Relaxed structures from a DFT study of Ta(NtBu)(NEtMe)3 adsorbed on bare Cu(111)

They can include metastable forms and reference structures, such as a clean host or a free molecule. Learned potentials proposed many of the starting structures, and made any amorphous part.

The free adsorbate (C13H33N4Ta), relaxed in vdW-DF2:
51
C13H33N4Ta
Ta -0.436 0.506 0.156
C 0.256 -3.546 0.265
C 1.173 -2.31 0.473
C 1.738 -2.321 1.92
C 2.343 -2.358 -0.547
N 0.393 -1.102 0.263
H -0.569 -3.531 0.981
H 0.815 -4.476 0.4
H -0.166 -3.537 -0.743
H 2.312 -3.234 2.11
H 0.921 -2.267 2.643
H 2.392 -1.461 2.081
H 2.998 -1.493 -0.421
H 2.94 -3.265 -0.412
H 1.956 -2.348 -1.569
C -3.536 -1.984 -0.276
C -3.051 -1.094 0.888
N -2.414 0.171 0.453
C -3.391 1.184 0.006
H -2.693 -2.26 -0.912
H -4.282 -1.476 -0.891
H -3.99 -2.899 0.113
H -2.325 -1.65 1.484
H -3.897 -0.855 1.547
H -4.093 1.431 0.814
H -3.974 0.851 -0.861
H -2.883 2.11 -0.282
C 2.665 1.742 0.945
C 1.604 2.126 1.986
N 0.213 1.878 1.548
C -0.737 2.548 2.462
H 3.662 1.962 1.333
H 2.525 2.305 0.019
H 2.623 0.677 0.707
H 1.8 1.588 2.929
H 1.711 3.196 2.216
H -0.573 3.634 2.469
H -1.768 2.36 2.161
H -0.621 2.189 3.496
C 2.008 0.796 -3.105
C 0.515 0.493 -2.856
N -0.068 1.231 -1.712
C -0.339 2.649 -2.025
H 2.371 0.225 -3.964
H 2.178 1.855 -3.313
H 2.602 0.518 -2.232
H 0.395 -0.575 -2.667
H -0.06 0.728 -3.765
H -1.042 2.741 -2.865
H -0.775 3.157 -1.162
H 0.575 3.196 -2.291
